Relaxed crystal structures

NiGaF6 (P312), relaxed in r2SCAN+U:
{"group": "P312", "cell": {"a": 4.731, "c": 4.434}, "sites": [["Ga", "1a", 0, 0, 0], ["Ni", "1d", "1/3", "2/3", 0.5], ["F", "6l", 0.3196, 0.3333, 0.249]]}

NiInF6 (P312), relaxed in r2SCAN+U:
{"group": "P312", "cell": {"a": 4.936, "c": 4.666}, "sites": [["In", "1a", 0, 0, 0], ["Ni", "1d", "1/3", "2/3", 0.5], ["F", "6l", 0.3304, 0.3528, 0.2627]]}

NiScF6 (C2), relaxed in r2SCAN+U:
{"group": "C2", "cell": {"a": 4.759, "b": 8.551, "c": 4.616, "beta": 91.63}, "sites": [["Ni", "2a", 0, 0, 0], ["Sc", "2b", 0, 0.6742, 0.5], ["F", "4c", 0.155, 0.8392, 0.7607], ["F", "4c", 0.1696, 0.1506, 0.7565], ["F", "4c", 0.1948, 0.5024, 0.7663]]}

NiInF6 (C2), relaxed in r2SCAN+U:
{"group": "C2", "cell": {"a": 5.013, "b": 8.229, "c": 4.663, "beta": 87.62}, "sites": [["Ni", "2a", 0, 0, 0], ["In", "2b", 0, 0.6595, 0.5], ["F", "4c", 0.1481, 0.8448, 0.7654], ["F", "4c", 0.1487, 0.1568, 0.7692], ["F", "4c", 0.1839, 0.4996, 0.7599]]}
